Relaxed crystal structures

AgBiCr4O14 (I4), relaxed in r2SCAN:
{"group": "I4", "cell": {"a": 8.537, "c": 8.056}, "sites": [["Ag", "2a", 0, 0, -0.0075], ["Bi", "2a", 0, 0, 0.4107], ["Cr", "8c", 0.1205, 0.3379, 0.7104], ["O", "4b", 0, 0.5, 0.1861], ["O", "8c", 0.0724, 0.246, 0.8743], ["O", "8c", 0.0991, 0.2256, 0.5491], ["O", "8c", 0.1031, 0.8015, 0.2227]]}

Ag3Bi4AuCr16O56 (I4), relaxed in r2SCAN:
{"group": "I4", "cell": {"a": 12.034, "c": 16.152}, "sites": [["Au", "2a", 0, 0, 0.4473], ["Ag", "2a", 0, 0, 1.0004], ["Ag", "4b", 0, 0.5, 0.2454], ["Bi", "2a", 0, 0, 0.2085], ["Bi", "2a", 0, 0, 0.6989], ["Bi", "4b", 0, 0.5, 0.4564], ["Cr", "8c", 0.2263, 0.1222, 0.3563], ["Cr", "8c", 0.2312, 0.0949, 0.8551], ["Cr", "8c", 0.7252, 0.1141, 0.6024], ["Cr", "8c", 0.7313, 0.1054, 0.1096], ["O", "8c", 0.2428, 0.2371, 0.0882], ["O", "8c", 0.2644, 0.2611, 0.3493], ["O", "8c", 0.1463, 0.1056, 0.4361], ["O", "8c", 0.167, 0.0609, 0.9371], ["O", "8c", 0.6496, 0.0901, 0.6814], ["O", "8c", 0.6651, 0.0967, 0.1943], ["O", "8c", 0.1589, 0.0866, 0.2732], ["O", "8c", 0.166, 0.0482, 0.7746], ["O", "8c", 0.6674, 0.0629, 0.52], ["O", "8c", 0.6558, 0.0573, 0.034], ["O", "8c", 0.0361, 0.1522, 0.1153], ["O", "8c", 0.0609, 0.1522, 0.6148], ["O", "8c", 0.5441, 0.1426, 0.3572], ["O", "8c", 0.5492, 0.1617, 0.8659]]}

SrAg4Bi3MnCr15O56 (P1), relaxed in r2SCAN:
{"group": "P1", "cell": {"a": 12.041, "b": 12.022, "c": 11.806, "alpha": 59.38, "beta": 59.03, "gamma": 90.19}, "sites": [["Ag", "1a", 0.5084, 0.5005, 0.9864], ["Ag", "1a", -0.0093, -0.0023, 1.0055], ["Ag", "1a", 0.7506, 0.2537, 0.4875], ["Ag", "1a", 0.2526, 0.7538, 0.4892], ["Sr", "1a", 0.7816, 0.7898, 0.4156], ["Bi", "1a", 0.3051, 0.2991, 0.403], ["Bi", "1a", 0.5427, 0.0467, 0.9055], ["Bi", "1a", 0.0547, 0.5415, 0.9106], ["Mn", "1a", 0.8647, 0.7615, 0.7207], ["Cr", "1a", 0.5121, 0.8619, 0.7293], ["Cr", "1a", 0.4105, 0.518, 0.7129], ["Cr", "1a", 0.753, 0.4045, 0.727], ["Cr", "1a", 0.374, 0.2444, 0.699], ["Cr", "1a", 0.0396, 0.3687, 0.719], ["Cr", "1a", 0.9199, 0.0504, 0.6991], ["Cr", "1a", 0.2345, 0.9095, 0.7191], ["Cr", "1a", 0.1277, 0.5076, 0.1968], ["Cr", "1a", 0.7826, 0.6145, 0.2167], ["Cr", "1a", 0.6749, 0.2963, 0.1892], ["Cr", "1a", -0.0032, 0.1631, 0.2178], ["Cr", "1a", 0.6273, 0.0118, 0.1891], ["Cr", "1a", 0.2784, 0.1195, 0.2155], ["Cr", "1a", 0.1708, 0.7901, 0.2014], ["Cr", "1a", 0.5043, 0.6633, 0.2142], ["O", "1a", 0.1567, 0.1615, 0.1787], ["O", "1a", 0.6556, 0.1535, 0.1897], ["O", "1a", 0.6638, 0.6573, 0.1733], ["O", "1a", 0.1441, 0.6515, 0.1948], ["O", "1a", 0.8972, 0.8815, 0.7441], ["O", "1a", 0.3626, 0.8869, 0.7465], ["O", "1a", 0.3586, 0.3677, 0.7358], ["O", "1a", 0.905, 0.3809, 0.7019], ["O", "1a", 0.716, 0.648, 0.8783], ["O", "1a", 0.4699, 0.7112, 0.8848], ["O", "1a", 0.4223, 0.4767, 0.857], ["O", "1a", 0.6498, 0.3831, 0.8971], ["O", "1a", 0.2284, 0.1202, 0.8382], ["O", "1a", 0.9849, 0.2316, 0.8925], ["O", "1a", 0.9194, 1.0375, 0.8397], ["O", "1a", 0.1035, 0.8879, 0.8771], ["O", "1a", 0.9738, 0.3986, 0.3475], ["O", "1a", 0.7085, 0.4712, 0.393], ["O", "1a", 0.6792, 0.2531, 0.3384], ["O", "1a", 0.892, 0.131, 0.3931], ["O", "1a", 0.4713, 0.9071, 0.3413], ["O", "1a", 0.2052, 0.9731, 0.3882], ["O", "1a", 0.1749, 0.7387, 0.3531], ["O", "1a", 0.4053, 0.639, 0.3853], ["O", "1a", 0.8694, 0.8288, 0.5625], ["O", "1a", 0.6161, 0.8753, 0.5636], ["O", "1a", 0.5564, 0.6263, 0.5382], ["O", "1a", 0.7936, 0.5599, 0.5782], ["O", "1a", 0.4128, 0.3094, 0.518], ["O", "1a", 0.1614, 0.3634, 0.5717], ["O", "1a", 0.0663, 0.1606, 0.523], ["O", "1a", 0.2897, 0.0651, 0.5553], ["O", "1a", 0.1584, 0.5558, 0.0231], ["O", "1a", 0.9039, 0.6027, 0.0751], ["O", "1a", 0.8184, 0.4198, 0.017], ["O", "1a", 0.0221, 0.3181, 0.0725], ["O", "1a", 0.6534, 0.0651, 0.0171], ["O", "1a", 0.3994, 0.114, 0.0682], ["O", "1a", 0.3175, 0.9123, 0.0293], ["O", "1a", 0.531, 0.8151, 0.0664], ["O", "1a", 0.9358, 0.0476, 0.2131], ["O", "1a", 0.7351, 0.9373, 0.2047], ["O", "1a", 0.8486, 0.7359, 0.2106], ["O", "1a", 0.0455, 0.8464, 0.2227], ["O", "1a", 0.4347, 0.5416, 0.2199], ["O", "1a", 0.2378, 0.4393, 0.2172], ["O", "1a", 0.3434, 0.2378, 0.216], ["O", "1a", 0.5432, 0.3468, 0.2111], ["O", "1a", 0.1897, 0.7929, 0.7022], ["O", "1a", 0.9785, 0.6927, 0.7039], ["O", "1a", 0.0978, 0.5019, 0.7042], ["O", "1a", 0.291, 0.5865, 0.726], ["O", "1a", 0.6812, 0.2925, 0.7228], ["O", "1a", 0.4942, 0.1896, 0.7097], ["O", "1a", 0.5864, 0.9804, 0.7233], ["O", "1a", 0.7923, 0.0958, 0.7019]]}

NaAg3Bi3AuCr16O56 (I4), relaxed in r2SCAN:
{"group": "I4", "cell": {"a": 12.023, "c": 16.128}, "sites": [["Au", "2a", 0, 0, 0.4422], ["Ag", "2a", 0, 0, 0.0085], ["Ag", "4b", 0, 0.5, 0.2453], ["Na", "2a", 0, 0, 0.1996], ["Bi", "2a", 0, 0, 0.6989], ["Bi", "4b", 0, 0.5, 0.4592], ["Cr", "8c", 0.2218, 0.114, 0.3598], ["Cr", "8c", 0.2312, 0.1023, 0.8574], ["Cr", "8c", 0.7274, 0.1107, 0.6008], ["Cr", "8c", 0.7267, 0.1072, 0.1103], ["O", "8c", 0.2483, 0.2504, 0.0902], ["O", "8c", 0.248, 0.2535, 0.369], ["O", "8c", 0.1468, 0.0724, 0.443], ["O", "8c", 0.1643, 0.0601, 0.936], ["O", "8c", 0.6483, 0.0886, 0.6782], ["O", "8c", 0.6686, 0.0929, 0.1983], ["O", "8c", 0.1559, 0.0878, 0.2777], ["O", "8c", 0.1613, 0.0773, 0.7737], ["O", "8c", 0.6685, 0.0669, 0.5157], ["O", "8c", 0.6454, 0.0583, 0.0365], ["O", "8c", 0.0437, 0.1568, 0.1093], ["O", "8c", 0.0476, 0.1543, 0.614], ["O", "8c", 0.5411, 0.148, 0.3543], ["O", "8c", 0.5485, 0.1619, 0.8594]]}

NaTlAg3Bi3Cr16O56 (I4), relaxed in r2SCAN:
{"group": "I4", "cell": {"a": 12, "c": 16.164}, "sites": [["Tl", "2a", 0, 0, 0.5019], ["Ag", "2a", 0, 0, 0.0122], ["Ag", "4b", 0, 0.5, 0.2442], ["Na", "2a", 0, 0, 0.2085], ["Bi", "2a", 0, 0, 0.7125], ["Bi", "4b", 0, 0.5, 0.4551], ["Cr", "8c", 0.2246, 0.1174, 0.3636], ["Cr", "8c", 0.2299, 0.0992, 0.8583], ["Cr", "8c", 0.733, 0.1096, 0.5984], ["Cr", "8c", 0.7254, 0.1052, 0.1117], ["O", "8c", 0.249, 0.2544, 0.0986], ["O", "8c", 0.2586, 0.258, 0.3716], ["O", "8c", 0.1506, 0.0825, 0.4445], ["O", "8c", 0.1652, 0.0501, 0.9355], ["O", "8c", 0.6591, 0.0762, 0.6759], ["O", "8c", 0.6669, 0.0827, 0.1985], ["O", "8c", 0.1572, 0.0939, 0.2815], ["O", "8c", 0.1613, 0.0727, 0.7731], ["O", "8c", 0.67, 0.0757, 0.5136], ["O", "8c", 0.6453, 0.0613, 0.0358], ["O", "8c", 0.0439, 0.1566, 0.1089], ["O", "8c", 0.0452, 0.145, 0.6042], ["O", "8c", 0.5437, 0.1463, 0.3541], ["O", "8c", 0.5484, 0.1594, 0.8623]]}

CaAg4PbBi2Cr16O56 (I4), relaxed in r2SCAN:
{"group": "I4", "cell": {"a": 11.965, "c": 16.113}, "sites": [["Ag", "2a", 0, 0, 0.5059], ["Ag", "2a", 0, 0, 0.9931], ["Ag", "4b", 0, 0.5, 0.2479], ["Pb", "2a", 0, 0, 0.2054], ["Ca", "2a", 0, 0, 0.7074], ["Bi", "4b", 0, 0.5, 0.4575], ["Cr", "8c", 0.2198, 0.1136, 0.3521], ["Cr", "8c", 0.233, 0.1038, 0.8553], ["Cr", "8c", 0.7278, 0.1088, 0.6026], ["Cr", "8c", 0.7337, 0.1071, 0.1111], ["O", "8c", 0.2467, 0.2442, 0.0906], ["O", "8c", 0.248, 0.2536, 0.3367], ["O", "8c", 0.1466, 0.0985, 0.4333], ["O", "8c", 0.1641, 0.0865, 0.9389], ["O", "8c", 0.6513, 0.0845, 0.6816], ["O", "8c", 0.668, 0.0938, 0.1958], ["O", "8c", 0.1519, 0.066, 0.27], ["O", "8c", 0.1651, 0.0529, 0.7787], ["O", "8c", 0.669, 0.0603, 0.5189], ["O", "8c", 0.6605, 0.0548, 0.0355], ["O", "8c", 0.0436, 0.1445, 0.1161], ["O", "8c", 0.0524, 0.151, 0.6137], ["O", "8c", 0.5423, 0.1444, 0.3614], ["O", "8c", 0.549, 0.1626, 0.8625]]}

SrAg4PbBi2Cr16O56 (I4), relaxed in r2SCAN:
{"group": "I4", "cell": {"a": 11.96, "c": 16.194}, "sites": [["Ag", "2a", 0, 0, 0.5133], ["Ag", "2a", 0, 0, 0.9937], ["Ag", "4b", 0, 0.5, 0.247], ["Pb", "2a", 0, 0, 0.2042], ["Sr", "2a", 0, 0, 0.7186], ["Bi", "4b", 0, 0.5, 0.4547], ["Cr", "8c", 0.2213, 0.0938, 0.3547], ["Cr", "8c", 0.233, 0.1248, 0.8659], ["Cr", "8c", 0.7252, 0.1067, 0.6021], ["Cr", "8c", 0.7327, 0.1103, 0.1107], ["O", "8c", 0.2506, 0.2498, 0.0886], ["O", "8c", 0.2193, 0.2365, 0.3701], ["O", "8c", 0.1607, 0.037, 0.4305], ["O", "8c", 0.1567, 0.1002, 0.9447], ["O", "8c", 0.6481, 0.0869, 0.6811], ["O", "8c", 0.6687, 0.0983, 0.1957], ["O", "8c", 0.1555, 0.0632, 0.2678], ["O", "8c", 0.1614, 0.1043, 0.7836], ["O", "8c", 0.6635, 0.0607, 0.519], ["O", "8c", 0.6588, 0.0557, 0.0368], ["O", "8c", 0.049, 0.1442, 0.1159], ["O", "8c", 0.0435, 0.1569, 0.613], ["O", "8c", 0.5444, 0.1565, 0.3661], ["O", "8c", 0.5501, 0.1502, 0.852]]}

Ag4PbBi2CdCr16O56 (I4), relaxed in r2SCAN:
{"group": "I4", "cell": {"a": 11.939, "c": 16.084}, "sites": [["Ag", "2a", 0, 0, 0.5074], ["Ag", "2a", 0, 0, 0.9937], ["Ag", "4b", 0, 0.5, 0.2485], ["Pb", "2a", 0, 0, 0.2059], ["Cd", "2a", 0, 0, 0.709], ["Bi", "4b", 0, 0.5, 0.4579], ["Cr", "8c", 0.2196, 0.1145, 0.3523], ["Cr", "8c", 0.2316, 0.1032, 0.8544], ["Cr", "8c", 0.7289, 0.1081, 0.6046], ["Cr", "8c", 0.7333, 0.1076, 0.1106], ["O", "8c", 0.2477, 0.2465, 0.0898], ["O", "8c", 0.2501, 0.2539, 0.3349], ["O", "8c", 0.1447, 0.1022, 0.4331], ["O", "8c", 0.1633, 0.0869, 0.9385], ["O", "8c", 0.6529, 0.0869, 0.6845], ["O", "8c", 0.6664, 0.0936, 0.195], ["O", "8c", 0.1524, 0.0657, 0.2702], ["O", "8c", 0.163, 0.0507, 0.7782], ["O", "8c", 0.6686, 0.0573, 0.522], ["O", "8c", 0.6622, 0.0538, 0.0343], ["O", "8c", 0.0456, 0.144, 0.1165], ["O", "8c", 0.051, 0.1498, 0.616], ["O", "8c", 0.5425, 0.1452, 0.3608], ["O", "8c", 0.5485, 0.1635, 0.8644]]}

KAg3Bi3AuCr16O56 (I4), relaxed in r2SCAN:
{"group": "I4", "cell": {"a": 12.209, "c": 16.079}, "sites": [["Au", "2a", 0, 0, 0.4424], ["Ag", "2a", 0, 0, 0.9751], ["Ag", "4b", 0, 0.5, 0.244], ["Bi", "2a", 0, 0, 0.1842], ["K", "2a", 0, 0, 0.715], ["Bi", "4b", 0, 0.5, 0.4588], ["Cr", "8c", 0.2192, 0.1073, 0.362], ["Cr", "8c", 0.2462, 0.1156, 0.8595], ["Cr", "8c", 0.7185, 0.1123, 0.6032], ["Cr", "8c", 0.733, 0.1088, 0.1064], ["O", "8c", 0.2447, 0.2368, 0.0936], ["O", "8c", 0.2228, 0.2444, 0.3807], ["O", "8c", 0.1542, 0.0461, 0.4423], ["O", "8c", 0.1688, 0.0707, 0.932], ["O", "8c", 0.6456, 0.0864, 0.6836], ["O", "8c", 0.6712, 0.0913, 0.1918], ["O", "8c", 0.1566, 0.0829, 0.2768], ["O", "8c", 0.1849, 0.1065, 0.7732], ["O", "8c", 0.6566, 0.069, 0.5185], ["O", "8c", 0.6556, 0.0687, 0.0297], ["O", "8c", 0.0389, 0.151, 0.1063], ["O", "8c", 0.055, 0.1661, 0.6108], ["O", "8c", 0.5472, 0.1376, 0.3564], ["O", "8c", 0.559, 0.1595, 0.8591]]}
